Relaxed surfaces of ZnPd (P4/mmm)

Miller indices refer to the conventional cell with roughly a = 2.9 Å, c = 3.4 Å. A slab's termination, or an adsorbate's site, needn't be the most stable one. Unless it was free, the lattice is the bulk crystal's, which may come from another functional.

A (101) slab (4 Pd and 4 Zn atoms), relaxed in RPBE:
8
Lattice="2.9393 0 0 0 4.5289 0 0 0 20.9884" pbc="T T F"
Zn 0 2.878 7.034
Pd 1.47 0.626 7.278
Pd 1.47 3.016 9.334
Zn 0 0.767 9.445
Zn 0 3.282 11.544
Pd 1.47 1.033 11.654
Pd 1.47 3.423 13.71
Zn 0 1.171 13.954

A (101) slab with H added as an adsorbate (1 H, 8 Pd and 8 Zn atoms), relaxed in RPBE with the first 8 atoms held:
17
Lattice="2.9393 4.5289 0 -2.9393 4.5289 0 0 0 20.9884" pbc="T T F"
Zn 0 2.878 5.784
Zn 0 7.407 5.784
Pd -1.47 5.154 6.028
Pd 1.47 5.154 6.028
Pd -1.47 3.016 8.084
Pd 1.47 3.016 8.084
Zn 0 0.767 8.195
Zn 0 5.296 8.195
Zn 0 3.306 10.289
Zn 0 7.823 10.314
Pd -1.474 5.581 10.391
Pd 1.474 5.581 10.391
Pd -1.457 3.498 12.511
Pd 1.457 3.498 12.511
Zn 0 1.181 12.692
Zn 0 5.78 12.67
H 0 2.982 13.482

A (101) slab with H added as an adsorbate (1 H, 8 Pd and 8 Zn atoms), relaxed in RPBE with the first 8 atoms held:
17
Lattice="2.9393 4.5289 0 -2.9393 4.5289 0 0 0 20.9884" pbc="T T F"
Zn 0 2.878 5.784
Zn 0 7.407 5.784
Pd -1.47 5.154 6.028
Pd 1.47 5.154 6.028
Pd -1.47 3.016 8.084
Pd 1.47 3.016 8.084
Zn 0 0.767 8.195
Zn 0 5.296 8.195
Zn 0.006 2.916 10.287
Zn -0.006 7.445 10.287
Pd -1.47 5.162 10.382
Pd 1.47 5.187 10.44
Pd 1.47 2.74 12.432
Pd -1.47 2.69 12.502
Zn 0.021 0.452 12.71
Zn -0.021 4.981 12.71
H -1.47 3.831 13.734
